Relaxed surfaces of V2O5 (C2/c)

Miller indices refer to the conventional cell with roughly a = 12.0 Å, b = 4.7 Å, c = 5.3 Å, beta = 104.3°. A slab's termination, or an adsorbate's site, needn't be the most stable one. Unless it was free, the lattice is the bulk crystal's, which may come from another functional.

A (111) slab (60 O and 24 V atoms), relaxed in r2SCAN:
84
Lattice="9.1741 0 0 1.0528 9.7967 0 0 0 23.4866" pbc="T T F"
O 5.523 1.712 7.035
O 7.361 3.784 7.086
O 2.764 8.143 7.239
O 8.931 0.201 7.445
O 4.856 5.163 7.415
O 0.865 5.832 7.682
O 2.591 1.102 7.846
O 7.505 6.359 7.859
O 5.498 8.347 7.95
V 6.331 2.608 8.043
O 0.514 3.144 8.011
V 8.412 4.821 8.015
V 3.944 9.225 8.096
V 1.897 7.039 8.305
O 2.883 3.761 8.576
O 7.916 8.837 8.646
V 8.486 0.179 8.948
V 1.805 2.564 8.867
V 4.489 4.955 8.93
V 6.834 7.648 8.905
O 7.36 1.581 8.982
O 3.136 6.271 9.126
O 5.215 3.284 9.27
O 1.027 8.096 9.365
O 7.995 4.497 9.537
O 3.656 9.059 9.669
O 0.736 0.926 9.801
O 5.819 5.864 9.775
O 3.076 1.884 10.475
O 1.005 3.401 10.536
O 8.126 6.904 10.465
O 6.059 8.327 10.525
O 3.631 4.51 11.038
O 8.748 9.455 11.031
V 1.778 0.351 11.341
V 6.898 5.262 11.299
O 1.471 6.285 11.317
V 9.466 7.571 11.316
O 5.56 1.383 11.366
V 4.344 2.66 11.351
O 5.987 3.947 11.603
O 1.892 8.862 11.683
O 8 2.134 11.844
O 3.975 7.015 11.764
V 7.089 0.819 12.147
V 0.469 3.421 12.096
O 8.428 4.698 12.08
V 3.036 5.73 12.106
V 5.574 8.306 12.13
O 4.395 9.593 12.13
O 1.183 1.571 12.409
O 6.293 6.423 12.415
O 3.809 2.68 12.911
O 8.982 7.55 12.921
O 1.738 4.197 12.971
O 6.915 8.974 12.982
O 4.078 5.155 13.645
O 8.169 0.217 13.672
O 2.211 6.818 13.777
O 5.993 1.584 13.909
O 4.839 7.782 14.081
O 8.773 2.797 14.176
O 2.73 9.607 14.32
V 0.325 1.126 14.516
O 6.628 4.5 14.464
V 5.502 5.902 14.499
V 8.206 8.23 14.541
V 3.009 3.516 14.579
O 7.125 7.04 14.801
O 1.93 2.32 14.871
V 3.969 8.839 15.141
V 5.576 1.26 15.431
O 4.3 2.937 15.435
V 7.656 3.473 15.403
V 1.923 6.653 15.35
O 9.543 7.53 15.497
O 2.223 4.979 15.6
O 7.535 9.519 15.587
O 3.949 0.249 15.764
O 9.131 0.918 16.032
O 5.057 5.88 16.001
O 3.102 7.735 16.208
O 6.627 2.297 16.36
O 8.465 4.369 16.412

A (111) slab with H added as an adsorbate (1 H, 60 O and 24 V atoms, net moment 1 μB), relaxed in r2SCAN with the first 52 atoms held:
85
Lattice="9.1741 0 0 1.0528 9.7967 0 0 0 23.4866" pbc="T T F"
O 5.523 1.712 5.785
O 7.361 3.784 5.836
O 2.764 8.143 5.989
O 8.931 0.201 6.195
O 4.856 5.163 6.165
O 0.865 5.832 6.432
O 2.591 1.102 6.596
O 7.505 6.359 6.609
O 5.498 8.347 6.7
V 6.331 2.608 6.793
O 0.514 3.144 6.761
V 8.412 4.821 6.765
V 3.944 9.225 6.846
V 1.897 7.039 7.055
O 2.883 3.761 7.326
O 7.916 8.837 7.396
V 1.805 2.564 7.617
V 8.486 0.179 7.698
O 7.36 1.581 7.732
V 4.489 4.955 7.68
V 6.834 7.648 7.655
O 3.136 6.271 7.876
O 5.215 3.284 8.02
O 1.027 8.096 8.115
O 7.995 4.497 8.287
O 3.656 9.059 8.419
O 5.819 5.864 8.525
O 0.736 0.926 8.551
O 3.076 1.884 9.225
O 8.126 6.904 9.215
O 1.005 3.401 9.286
O 6.059 8.327 9.275
O 3.631 4.51 9.788
O 8.748 9.455 9.781
V 6.898 5.262 10.049
V 1.778 0.351 10.091
O 5.56 1.383 10.116
V 4.344 2.66 10.101
O 1.471 6.285 10.067
V 9.466 7.571 10.066
O 5.987 3.947 10.353
O 1.892 8.862 10.433
O 3.975 7.015 10.514
O 8 2.134 10.594
V 0.469 3.421 10.846
O 8.428 4.698 10.83
V 7.089 0.819 10.897
V 3.036 5.73 10.856
V 5.574 8.306 10.88
O 4.395 9.593 10.88
O 1.183 1.571 11.159
O 6.293 6.423 11.165
O 3.827 2.69 11.664
O 8.997 7.506 11.662
O 6.915 8.965 11.74
O 1.77 4.201 11.753
O 8.18 0.186 12.417
O 4.102 5.167 12.389
O 2.219 6.834 12.534
O 6.018 1.56 12.663
O 4.851 7.778 12.84
O 8.826 2.788 12.898
O 2.747 9.62 13.055
V 0.32 1.089 13.237
O 6.639 4.506 13.19
V 5.518 5.908 13.247
V 8.191 8.212 13.223
V 2.869 3.621 13.294
O 1.961 2.333 13.609
O 7.115 7.041 13.593
V 3.994 8.863 13.886
V 7.699 3.488 14.129
V 1.923 6.706 14.112
V 5.652 1.203 14.206
O 4.277 3.041 14.339
O 2.194 4.927 14.32
O 9.599 7.482 14.297
O 7.583 9.574 14.419
O 3.97 0.281 14.496
H 4.784 3.768 14.734
O 9.156 0.914 14.764
O 5.043 5.8 14.751
O 3.134 7.781 14.963
O 6.663 2.39 15.094
O 8.503 4.404 15.124

A (111) slab with H added as an adsorbate (1 H, 60 O and 24 V atoms, net moment 1 μB), relaxed in r2SCAN with the first 52 atoms held:
85
Lattice="9.1741 0 0 1.0528 9.7967 0 0 0 23.4866" pbc="T T F"
O 5.523 1.712 5.785
O 7.361 3.784 5.836
O 2.764 8.143 5.989
O 8.931 0.201 6.195
O 4.856 5.163 6.165
O 0.865 5.832 6.432
O 2.591 1.102 6.596
O 7.505 6.359 6.609
O 5.498 8.347 6.7
V 6.331 2.608 6.793
O 0.514 3.144 6.761
V 8.412 4.821 6.765
V 3.944 9.225 6.846
V 1.897 7.039 7.055
O 2.883 3.761 7.326
O 7.916 8.837 7.396
V 1.805 2.564 7.617
V 8.486 0.179 7.698
O 7.36 1.581 7.732
V 4.489 4.955 7.68
V 6.834 7.648 7.655
O 3.136 6.271 7.876
O 5.215 3.284 8.02
O 1.027 8.096 8.115
O 7.995 4.497 8.287
O 3.656 9.059 8.419
O 5.819 5.864 8.525
O 0.736 0.926 8.551
O 3.076 1.884 9.225
O 8.126 6.904 9.215
O 1.005 3.401 9.286
O 6.059 8.327 9.275
O 3.631 4.51 9.788
O 8.748 9.455 9.781
V 6.898 5.262 10.049
V 1.778 0.351 10.091
O 5.56 1.383 10.116
V 4.344 2.66 10.101
O 1.471 6.285 10.067
V 9.466 7.571 10.066
O 5.987 3.947 10.353
O 1.892 8.862 10.433
O 3.975 7.015 10.514
O 8 2.134 10.594
V 0.469 3.421 10.846
O 8.428 4.698 10.83
V 7.089 0.819 10.897
V 3.036 5.73 10.856
V 5.574 8.306 10.88
O 4.395 9.593 10.88
O 1.183 1.571 11.159
O 6.293 6.423 11.165
O 3.816 2.666 11.666
O 1.731 4.196 11.721
O 9.012 7.527 11.669
O 6.919 8.98 11.758
O 8.187 0.206 12.43
O 4.072 5.149 12.388
O 2.198 6.811 12.58
O 6.032 1.584 12.659
O 4.841 7.774 12.819
O 8.786 2.801 12.97
O 6.623 4.515 13.137
O 2.74 9.6 13.067
V 5.495 5.907 13.235
V 8.118 8.277 13.169
V 0.339 1.118 13.28
V 3.059 3.473 13.312
O 1.955 2.302 13.625
O 7.1 7.066 13.574
V 3.988 8.846 13.891
V 7.673 3.572 14.136
V 5.659 1.265 14.204
O 4.326 2.941 14.203
V 2.01 6.581 14.16
O 2.318 4.942 14.397
O 7.562 9.606 14.421
O 3.971 0.244 14.486
O 9.485 7.193 14.48
O 5.064 5.853 14.743
O 9.177 0.858 14.793
H 8.925 6.5 14.89
O 3.133 7.742 14.983
O 6.714 2.415 15.093
O 8.451 4.594 15.084

A (111) slab (60 O and 24 V atoms), relaxed in HSE06+D4 with the first 52 atoms held:
84
Lattice="9.1741 0 0 1.0528 9.7967 0 0 0 23.4866" pbc="T T F"
O 5.523 1.712 5.785
O 7.361 3.784 5.836
O 2.764 8.143 5.989
O 8.931 0.201 6.195
O 4.856 5.163 6.165
O 0.865 5.832 6.432
O 2.591 1.102 6.596
O 7.505 6.359 6.609
O 5.498 8.347 6.7
V 6.331 2.608 6.793
O 0.514 3.144 6.761
V 8.412 4.821 6.765
V 3.944 9.225 6.846
V 1.897 7.039 7.055
O 2.883 3.761 7.326
O 7.916 8.837 7.396
V 1.805 2.564 7.617
V 8.486 0.179 7.698
O 7.36 1.581 7.732
V 4.489 4.955 7.68
V 6.834 7.648 7.655
O 3.136 6.271 7.876
O 5.215 3.284 8.02
O 1.027 8.096 8.115
O 7.995 4.497 8.287
O 3.656 9.059 8.419
O 5.819 5.864 8.525
O 0.736 0.926 8.551
O 3.076 1.884 9.225
O 8.126 6.904 9.215
O 1.005 3.401 9.286
O 6.059 8.327 9.275
O 3.631 4.51 9.788
O 8.748 9.455 9.781
V 6.898 5.262 10.049
V 1.778 0.351 10.091
O 5.56 1.383 10.116
V 4.344 2.66 10.101
O 1.471 6.285 10.067
V 9.466 7.571 10.066
O 5.987 3.947 10.353
O 1.892 8.862 10.433
O 3.975 7.015 10.514
O 8 2.134 10.594
V 0.469 3.421 10.846
O 8.428 4.698 10.83
V 7.089 0.819 10.897
V 3.036 5.73 10.856
V 5.574 8.306 10.88
O 4.395 9.593 10.88
O 1.183 1.571 11.159
O 6.293 6.423 11.165
O 3.811 2.685 11.634
O 8.983 7.554 11.648
O 1.716 4.192 11.699
O 6.904 8.957 11.709
O 8.164 0.218 12.408
O 4.06 5.154 12.382
O 2.206 6.809 12.51
O 5.953 1.532 12.654
O 4.842 7.778 12.808
O 8.746 2.776 12.952
O 2.746 9.609 13.05
V 0.314 1.119 13.238
O 6.607 4.507 13.18
V 5.485 5.895 13.201
V 2.999 3.507 13.311
V 8.218 8.196 13.263
O 7.143 7.041 13.515
O 1.924 2.329 13.59
V 3.967 8.837 13.848
V 7.607 3.472 14.126
V 1.923 6.648 14.064
V 5.591 1.181 14.16
O 4.26 2.962 14.159
O 9.535 7.517 14.203
O 2.203 5.002 14.324
O 7.546 9.492 14.318
O 3.952 0.226 14.475
O 9.162 0.87 14.734
O 5.072 5.896 14.691
O 3.102 7.736 14.899
O 6.6 2.272 15.054
O 8.391 4.344 15.145

A (111) slab with H added as an adsorbate (1 H, 60 O and 24 V atoms, net moment 1 μB), relaxed in HSE06+D4 with the first 52 atoms held:
85
Lattice="9.1741 0 0 1.0528 9.7967 0 0 0 23.4866" pbc="T T F"
O 5.523 1.712 5.785
O 7.361 3.784 5.836
O 2.764 8.143 5.989
O 8.931 0.201 6.195
O 4.856 5.163 6.165
O 0.865 5.832 6.432
O 2.591 1.102 6.596
O 7.505 6.359 6.609
O 5.498 8.347 6.7
V 6.331 2.608 6.793
O 0.514 3.144 6.761
V 8.412 4.821 6.765
V 3.944 9.225 6.846
V 1.897 7.039 7.055
O 2.883 3.761 7.326
O 7.916 8.837 7.396
V 1.805 2.564 7.617
V 8.486 0.179 7.698
O 7.36 1.581 7.732
V 4.489 4.955 7.68
V 6.834 7.648 7.655
O 3.136 6.271 7.876
O 5.215 3.284 8.02
O 1.027 8.096 8.115
O 7.995 4.497 8.287
O 3.656 9.059 8.419
O 5.819 5.864 8.525
O 0.736 0.926 8.551
O 3.076 1.884 9.225
O 8.126 6.904 9.215
O 1.005 3.401 9.286
O 6.059 8.327 9.275
O 3.631 4.51 9.788
O 8.748 9.455 9.781
V 6.898 5.262 10.049
V 1.778 0.351 10.091
O 5.56 1.383 10.116
V 4.344 2.66 10.101
O 1.471 6.285 10.067
V 9.466 7.571 10.066
O 5.987 3.947 10.353
O 1.892 8.862 10.433
O 3.975 7.015 10.514
O 8 2.134 10.594
V 0.469 3.421 10.846
O 8.428 4.698 10.83
V 7.089 0.819 10.897
V 3.036 5.73 10.856
V 5.574 8.306 10.88
O 4.395 9.593 10.88
O 1.183 1.571 11.159
O 6.293 6.423 11.165
O 3.83 2.692 11.63
O 9.005 7.503 11.629
O 1.759 4.191 11.737
O 6.902 8.953 11.722
O 8.164 0.185 12.406
O 4.074 5.177 12.376
O 2.198 6.833 12.527
O 5.996 1.522 12.649
O 4.841 7.78 12.812
O 8.801 2.774 12.897
O 2.744 9.633 13.032
V 0.297 1.082 13.203
O 6.607 4.517 13.162
V 5.501 5.911 13.215
V 8.157 8.2 13.188
V 2.834 3.639 13.296
O 1.948 2.361 13.588
O 7.105 7.04 13.577
V 3.979 8.868 13.837
V 7.66 3.493 14.085
V 1.909 6.714 14.086
V 5.644 1.175 14.177
O 4.238 3.058 14.305
O 2.16 4.925 14.293
O 9.607 7.447 14.288
O 3.957 0.263 14.441
O 7.565 9.588 14.425
O 9.167 0.89 14.712
H 4.755 3.777 14.69
O 5.036 5.82 14.7
O 3.125 7.799 14.909
O 6.638 2.39 15.034
O 8.453 4.385 15.081
